Relaxed structures from a DFT study of the Σ17 (334)[1-10] symmetric tilt grain boundary in fcc Al

They can include metastable forms and reference structures, such as a clean host or a free molecule. Learned potentials proposed many of the starting structures, and made any amorphous part.

One form of the boundary (Al80), relaxed in r2SCAN:
80
Lattice="2.8246 0 0 0 16.4704 0 0 0 28.0253" pbc="T T T"
Al 0.706 11.139 0.262
Al 2.118 8.719 0.604
Al 0.706 6.302 0.912
Al 2.118 3.867 1.272
Al 0.706 1.45 1.626
Al 2.118 15.518 1.914
Al 0.706 13.069 2.285
Al 2.118 10.635 2.695
Al 0.706 8.255 2.999
Al 2.118 5.814 3.276
Al 0.706 3.359 3.703
Al 2.118 1.012 4.079
Al 0.706 15.048 4.248
Al 2.118 12.556 4.702
Al 0.706 10.243 5.271
Al 2.118 7.807 5.354
Al 0.706 5.281 5.6
Al 2.118 2.972 6.409
Al 0.706 0.507 6.462
Al 2.118 14.537 6.511
Al 2.118 6.301 7.636
Al 0.706 8.742 7.685
Al 2.118 11.207 7.738
Al 0.706 13.516 8.548
Al 2.118 16.043 8.793
Al 0.706 2.008 8.876
Al 2.118 4.321 9.445
Al 0.706 6.813 9.9
Al 2.118 9.248 10.068
Al 0.706 11.595 10.444
Al 2.118 14.049 10.871
Al 0.706 0.02 11.148
Al 2.118 2.4 11.452
Al 0.706 4.834 11.862
Al 2.118 7.282 12.234
Al 0.706 9.686 12.522
Al 2.118 12.102 12.875
Al 0.706 14.537 13.236
Al 2.118 0.484 13.543
Al 0.706 2.904 13.886
Al 2.118 5.331 14.274
Al 0.706 7.752 14.617
Al 2.118 10.168 14.924
Al 0.706 12.604 15.285
Al 2.118 15.02 15.638
Al 0.706 0.953 15.926
Al 2.118 3.401 16.298
Al 0.706 5.835 16.708
Al 2.118 8.215 17.012
Al 0.706 10.656 17.289
Al 2.118 13.111 17.716
Al 0.706 15.458 18.092
Al 2.118 1.423 18.261
Al 0.706 3.915 18.715
Al 2.118 6.227 19.284
Al 0.706 8.663 19.367
Al 2.118 11.189 19.612
Al 0.706 13.498 20.422
Al 0.706 1.934 20.524
Al 2.118 15.964 20.475
Al 0.706 10.169 21.649
Al 2.118 7.728 21.698
Al 0.706 5.263 21.751
Al 2.118 2.954 22.56
Al 0.706 0.428 22.806
Al 2.118 14.462 22.889
Al 0.706 12.15 23.458
Al 2.118 9.658 23.912
Al 0.706 7.223 24.081
Al 2.118 4.876 24.457
Al 0.706 2.421 24.884
Al 2.118 16.45 25.161
Al 0.706 14.071 25.465
Al 2.118 11.636 25.875
Al 0.706 9.188 26.246
Al 2.118 6.785 26.534
Al 0.706 4.369 26.888
Al 2.118 1.933 27.248
Al 0.706 15.987 27.556
Al 2.118 13.566 27.898

One form of the boundary (Al80), relaxed in r2SCAN:
80
Lattice="2.8246 0 0 0 16.4704 0 0 0 28.0108" pbc="T T T"
Al 0 9.907 0.156
Al 1.412 7.475 0.627
Al 0 5.06 1.067
Al 1.412 2.642 1.425
Al 0 0.235 1.632
Al 1.412 14.28 1.777
Al 0 11.841 2.143
Al 1.412 9.413 2.578
Al 0 7.015 3.065
Al 1.412 4.583 3.514
Al 0 2.216 3.87
Al 1.412 16.259 3.988
Al 0 13.818 4.099
Al 1.412 11.333 4.552
Al 0 9.023 5.06
Al 1.412 6.52 5.468
Al 0 4.158 6.152
Al 1.412 1.686 6.264
Al 0 15.706 6.312
Al 1.412 13.285 6.352
Al 1.412 10.177 7.421
Al 0 7.725 7.475
Al 0 12.389 8.415
Al 0 0.839 8.621
Al 1.412 14.864 8.611
Al 1.412 3.296 8.66
Al 0 5.627 9.247
Al 1.412 8.092 9.791
Al 0 10.431 10.212
Al 1.412 12.884 10.707
Al 0 15.316 10.934
Al 1.412 1.268 11.013
Al 0 3.659 11.266
Al 1.412 6.089 11.707
Al 0 8.507 12.219
Al 1.412 10.924 12.645
Al 0 13.361 13.047
Al 1.412 15.792 13.27
Al 0 1.733 13.414
Al 1.412 4.151 13.722
Al 0 6.563 14.162
Al 1.412 8.996 14.633
Al 0 11.41 15.073
Al 1.412 13.829 15.431
Al 0 16.236 15.638
Al 1.412 2.19 15.782
Al 0 4.629 16.148
Al 1.412 7.058 16.583
Al 0 9.456 17.07
Al 1.412 11.887 17.52
Al 0 14.254 17.875
Al 1.412 0.211 17.993
Al 0 2.652 18.104
Al 1.412 5.137 18.557
Al 0 7.447 19.065
Al 1.412 9.95 19.474
Al 0 12.313 20.158
Al 0 0.765 20.317
Al 1.412 14.784 20.269
Al 1.412 3.186 20.358
Al 1.412 6.293 21.427
Al 0 8.746 21.481
Al 0 4.082 22.42
Al 1.412 1.607 22.616
Al 0 15.631 22.626
Al 1.412 13.174 22.666
Al 0 10.843 23.253
Al 1.412 8.378 23.796
Al 0 6.039 24.217
Al 1.412 3.586 24.712
Al 0 1.154 24.939
Al 1.412 15.202 25.018
Al 0 12.811 25.271
Al 1.412 10.381 25.712
Al 0 7.964 26.224
Al 1.412 5.546 26.65
Al 0 3.11 27.053
Al 1.412 0.678 27.275
Al 0 14.737 27.42
Al 1.412 12.319 27.727

One form of the boundary (Al76), relaxed in r2SCAN:
76
Lattice="2.8246 0 0 0 16.4704 0 0 0 26.6592" pbc="T T T"
Al 0 7.05 0.256
Al 1.412 4.672 0.67
Al 0 2.242 1.024
Al 1.412 16.223 1.369
Al 0 13.762 1.595
Al 1.412 11.36 1.888
Al 0 8.96 2.292
Al 1.412 6.575 2.743
Al 0 4.173 3.098
Al 1.412 1.75 3.374
Al 0 15.737 3.659
Al 1.412 13.282 3.982
Al 0 10.871 4.321
Al 1.412 8.478 4.78
Al 0 6.063 5.228
Al 1.412 3.689 5.543
Al 0 1.25 5.689
Al 1.412 15.251 5.953
Al 0 12.777 6.39
Al 1.412 10.435 6.769
Al 0 7.993 7.243
Al 0 3.245 7.945
Al 1.412 5.694 7.886
Al 1.412 0.784 7.986
Al 0 14.717 8.222
Al 0 10.002 9.099
Al 1.412 12.455 9.107
Al 1.412 15.722 10.219
Al 0 1.672 10.26
Al 1.412 4.121 10.313
Al 0 6.585 10.425
Al 1.412 8.915 11.174
Al 0 11.392 11.497
Al 1.412 13.71 11.967
Al 0 16.233 12.433
Al 1.412 2.229 12.574
Al 0 4.66 12.729
Al 1.412 7.007 13.136
Al 0 9.421 13.586
Al 1.412 11.799 14
Al 0 14.229 14.354
Al 1.412 0.247 14.698
Al 0 2.709 14.925
Al 1.412 5.11 15.217
Al 0 7.51 15.622
Al 1.412 9.896 16.072
Al 0 12.297 16.428
Al 1.412 14.72 16.704
Al 0 0.734 16.988
Al 1.412 3.188 17.312
Al 0 5.599 17.651
Al 1.412 7.992 18.109
Al 0 10.407 18.558
Al 1.412 12.782 18.872
Al 0 15.22 19.019
Al 1.412 1.219 19.283
Al 0 3.694 19.72
Al 1.412 6.035 20.098
Al 0 8.477 20.573
Al 1.412 10.777 21.215
Al 0 13.225 21.275
Al 1.412 15.686 21.315
Al 0 1.754 21.552
Al 1.412 4.015 22.436
Al 0 6.468 22.429
Al 1.412 0.749 23.549
Al 1.412 12.35 23.642
Al 0 14.798 23.59
Al 0 9.886 23.755
Al 1.412 7.555 24.503
Al 0 5.078 24.826
Al 1.412 2.76 25.297
Al 0 0.238 25.763
Al 1.412 14.241 25.903
Al 0 11.811 26.058
Al 1.412 9.463 26.466

One form of the boundary (Al162), relaxed in r2SCAN:
162
Lattice="5.6493 0 0 2.8246 16.4704 0 0 0 28.4838" pbc="T T T"
Al 2.825 12.37 0.242
Al 5.649 12.367 0.218
Al 4.241 9.939 0.605
Al 7.058 9.939 0.605
Al 2.825 7.531 0.86
Al 5.649 7.537 0.868
Al 1.411 5.107 1.154
Al 4.238 5.107 1.154
Al 2.825 2.666 1.525
Al 5.649 2.67 1.524
Al 1.409 0.253 1.883
Al 4.241 0.253 1.883
Al 5.649 14.325 2.214
Al 2.825 14.314 2.262
Al 4.247 11.864 2.644
Al 7.052 11.864 2.644
Al 2.825 9.44 3.015
Al 5.649 9.478 3.071
Al 1.41 7.06 3.243
Al 4.239 7.06 3.243
Al 2.825 4.621 3.51
Al 5.649 4.615 3.512
Al 1.411 2.16 3.947
Al 4.239 2.16 3.947
Al 2.825 16.282 4.335
Al 5.649 16.297 4.327
Al 4.293 13.843 4.591
Al 7.005 13.843 4.591
Al 2.825 11.364 5.041
Al 5.649 11.469 5.283
Al 4.239 9.047 5.54
Al 7.06 9.047 5.54
Al 2.825 6.604 5.59
Al 5.649 6.602 5.587
Al 1.411 4.077 5.827
Al 4.238 4.077 5.827
Al 2.825 1.794 6.666
Al 5.649 1.757 6.66
Al 2.825 13.429 6.728
Al 4.264 15.771 6.693
Al 7.035 15.771 6.693
Al 2.825 5.078 7.864
Al 5.649 5.079 7.862
Al 1.412 7.507 7.912
Al 4.237 7.507 7.912
Al 5.649 9.968 7.933
Al 2.825 9.962 7.969
Al 4.284 12.3 8.606
Al 7.014 12.3 8.606
Al 5.649 14.761 8.892
Al 2.825 14.819 8.986
Al 1.416 0.777 9.097
Al 4.234 0.777 9.097
Al 5.649 3.085 9.641
Al 2.825 3.091 9.657
Al 1.412 5.587 10.124
Al 4.237 5.587 10.124
Al 2.825 8.022 10.276
Al 5.649 8.02 10.278
Al 4.239 10.386 10.571
Al 7.059 10.386 10.571
Al 2.825 12.815 10.968
Al 5.649 12.82 10.996
Al 4.248 15.26 11.304
Al 7.05 15.26 11.304
Al 5.649 1.168 11.639
Al 2.825 1.175 11.652
Al 1.409 3.606 12.064
Al 4.24 3.606 12.064
Al 2.825 6.061 12.451
Al 5.649 6.058 12.459
Al 4.236 8.465 12.703
Al 7.063 8.465 12.703
Al 2.825 10.874 12.999
Al 5.649 10.873 13.007
Al 4.234 13.309 13.364
Al 7.065 13.309 13.364
Al 2.825 15.728 13.714
Al 5.649 15.73 13.719
Al 1.408 1.676 14.069
Al 4.242 1.676 14.069
Al 2.825 4.103 14.46
Al 5.649 4.1 14.484
Al 1.416 6.531 14.847
Al 4.233 6.531 14.847
Al 2.825 8.933 15.11
Al 5.649 8.939 15.102
Al 4.236 11.363 15.396
Al 7.063 11.363 15.396
Al 2.825 13.801 15.766
Al 5.649 13.805 15.767
Al 4.233 16.218 16.125
Al 7.065 16.218 16.125
Al 2.825 2.145 16.456
Al 5.649 2.156 16.504
Al 1.422 4.606 16.886
Al 4.227 4.606 16.886
Al 2.825 6.992 17.313
Al 5.649 7.03 17.257
Al 4.235 9.411 17.485
Al 7.063 9.411 17.485
Al 5.649 11.85 17.752
Al 2.825 11.855 17.754
Al 4.235 14.31 18.189
Al 7.063 14.31 18.189
Al 2.825 0.173 18.568
Al 5.649 0.188 18.577
Al 1.469 2.627 18.833
Al 4.181 2.627 18.833
Al 5.649 5.106 19.283
Al 2.825 5.002 19.525
Al 1.414 7.424 19.782
Al 4.235 7.424 19.782
Al 2.825 9.868 19.829
Al 5.649 9.866 19.832
Al 4.236 12.393 20.069
Al 7.063 12.393 20.069
Al 1.439 0.699 20.935
Al 4.21 0.699 20.935
Al 2.825 14.714 20.902
Al 5.649 14.676 20.908
Al 5.649 3.042 20.97
Al 2.825 11.391 22.104
Al 5.649 11.393 22.106
Al 2.825 6.502 22.174
Al 5.649 6.509 22.211
Al 4.237 8.963 22.154
Al 7.062 8.963 22.154
Al 1.46 4.171 22.848
Al 4.189 4.171 22.848
Al 2.825 1.709 23.134
Al 5.649 1.651 23.228
Al 4.24 15.693 23.339
Al 7.058 15.693 23.339
Al 2.825 13.385 23.883
Al 5.649 13.379 23.899
Al 4.236 10.883 24.366
Al 7.062 10.883 24.366
Al 5.649 8.448 24.518
Al 2.825 8.45 24.52
Al 1.415 6.085 24.813
Al 4.235 6.085 24.813
Al 2.825 3.65 25.238
Al 5.649 3.655 25.21
Al 1.423 1.211 25.546
Al 4.226 1.211 25.546
Al 2.825 15.303 25.881
Al 5.649 15.295 25.894
Al 4.234 12.865 26.306
Al 7.065 12.865 26.306
Al 2.825 10.413 26.701
Al 5.649 10.41 26.693
Al 1.411 8.005 26.945
Al 4.238 8.005 26.945
Al 2.825 5.597 27.249
Al 5.649 5.596 27.241
Al 1.409 3.161 27.606
Al 4.24 3.161 27.606
Al 2.825 0.74 27.961
Al 5.649 0.743 27.955
Al 4.232 14.795 28.31
Al 7.066 14.795 28.31

The cleaved cell (Al80), relaxed in r2SCAN with forces of up to 0.11 eV/Å left:
80
Lattice="2.8246 0 0 0 16.4704 0 0 0 41.0253" pbc="T T F"
Al 2.121 6.409 6.852
Al 0.709 8.79 7.175
Al 2.121 11.179 7.491
Al 0.709 13.579 7.833
Al 2.121 15.992 8.142
Al 0.709 1.924 8.459
Al 2.121 4.335 8.726
Al 0.709 6.807 9.238
Al 2.121 9.23 9.584
Al 0.709 11.645 9.919
Al 2.121 14.063 10.246
Al 0.709 0.012 10.552
Al 2.121 2.425 10.876
Al 0.709 4.833 11.195
Al 2.121 7.262 11.615
Al 0.709 9.69 11.968
Al 2.121 12.126 12.32
Al 0.709 14.548 12.654
Al 2.121 0.501 12.966
Al 0.709 2.919 13.308
Al 2.121 5.328 13.667
Al 0.709 7.736 14.029
Al 2.121 10.164 14.362
Al 0.709 12.607 14.718
Al 2.121 15.022 15.057
Al 0.709 0.956 15.351
Al 2.121 3.402 15.727
Al 0.709 5.824 16.13
Al 2.121 8.204 16.434
Al 0.709 10.659 16.73
Al 2.121 13.113 17.167
Al 0.709 15.462 17.518
Al 2.121 1.427 17.681
Al 0.709 3.91 18.156
Al 2.121 6.232 18.687
Al 0.709 8.66 18.791
Al 2.121 11.186 19.06
Al 0.709 1.896 19.941
Al 0.709 13.473 19.91
Al 2.121 15.932 19.905
Al 0.709 5.237 21.115
Al 2.121 7.697 21.12
Al 0.709 10.131 21.084
Al 2.121 2.951 21.966
Al 0.709 0.425 22.234
Al 2.121 14.467 22.338
Al 0.709 12.145 22.869
Al 2.121 9.662 23.345
Al 0.709 7.227 23.507
Al 2.121 4.878 23.859
Al 0.709 2.423 24.295
Al 2.121 16.439 24.591
Al 0.709 14.059 24.895
Al 2.121 11.637 25.299
Al 0.709 9.192 25.674
Al 2.121 6.787 25.968
Al 0.709 4.372 26.307
Al 2.121 1.929 26.664
Al 0.709 15.971 26.996
Al 2.121 13.564 27.358
Al 0.709 11.154 27.717
Al 2.121 8.736 28.059
Al 0.709 6.313 28.372
Al 2.121 3.891 28.705
Al 0.709 1.455 29.057
Al 2.121 15.497 29.411
Al 0.709 13.068 29.83
Al 2.121 10.66 30.15
Al 0.709 8.247 30.473
Al 2.121 5.827 30.779
Al 0.709 3.409 31.106
Al 2.121 0.995 31.442
Al 0.709 15.042 31.788
Al 2.121 12.571 32.299
Al 0.709 10.159 32.567
Al 2.121 7.757 32.883
Al 0.709 5.344 33.193
Al 2.121 2.944 33.535
Al 0.709 0.555 33.851
Al 2.121 14.644 34.173

The cleaved cell (Al80), relaxed in r2SCAN:
80
Lattice="2.8246 0 0 0 16.4704 0 0 0 41.0253" pbc="T T F"
Al 2.121 15.106 6.805
Al 0.709 1.036 7.095
Al 2.121 3.417 7.472
Al 2.121 6.235 7.903
Al 0.709 8.682 8.189
Al 2.121 11.118 8.534
Al 0.709 13.584 8.769
Al 2.121 16.122 9.29
Al 0.709 2.06 9.64
Al 2.121 4.422 10.043
Al 0.709 6.808 10.308
Al 2.121 9.219 10.611
Al 0.709 11.646 10.94
Al 2.121 14.061 11.232
Al 0.709 0.012 11.679
Al 2.121 2.429 12.06
Al 0.709 4.864 12.424
Al 2.121 7.277 12.717
Al 0.709 9.712 13.026
Al 2.121 12.131 13.355
Al 0.709 14.531 13.705
Al 2.121 0.471 14.088
Al 0.709 2.91 14.463
Al 2.121 5.34 14.826
Al 0.709 7.764 15.106
Al 2.121 10.185 15.422
Al 0.709 12.601 15.786
Al 2.121 15 16.146
Al 0.709 0.939 16.476
Al 2.121 3.409 16.867
Al 0.709 5.848 17.248
Al 2.121 8.229 17.498
Al 0.709 10.663 17.791
Al 2.121 13.099 18.238
Al 0.709 15.436 18.614
Al 2.121 1.407 18.803
Al 0.709 3.908 19.279
Al 2.121 6.231 19.784
Al 0.709 8.654 19.858
Al 2.121 11.172 20.123
Al 0.709 13.47 20.978
Al 2.121 15.932 21.012
Al 0.709 1.901 21.06
Al 0.709 5.199 22.214
Al 2.121 7.675 22.196
Al 0.709 10.115 22.151
Al 2.121 2.908 23.091
Al 0.709 0.398 23.345
Al 2.121 14.433 23.422
Al 0.709 12.115 23.942
Al 2.121 9.603 24.403
Al 0.709 7.154 24.569
Al 2.121 4.816 24.984
Al 0.709 2.382 25.422
Al 2.121 16.417 25.705
Al 0.709 14.033 25.982
Al 2.121 11.591 26.369
Al 0.709 9.125 26.732
Al 2.121 6.718 27.048
Al 0.709 4.315 27.454
Al 2.121 1.895 27.804
Al 0.709 15.953 28.111
Al 2.121 13.539 28.404
Al 0.709 11.112 28.757
Al 2.121 8.676 29.119
Al 0.709 6.252 29.469
Al 2.121 3.813 29.903
Al 0.709 1.398 30.219
Al 2.121 15.459 30.523
Al 0.709 13.045 30.83
Al 2.121 10.632 31.169
Al 0.709 8.217 31.499
Al 2.121 5.792 31.844
Al 0.709 3.311 32.37
Al 2.121 0.898 32.635
Al 0.709 14.962 32.929
Al 2.121 12.566 33.259
Al 0.709 10.178 33.596
Al 2.121 7.783 33.903
Al 0.709 5.405 34.22
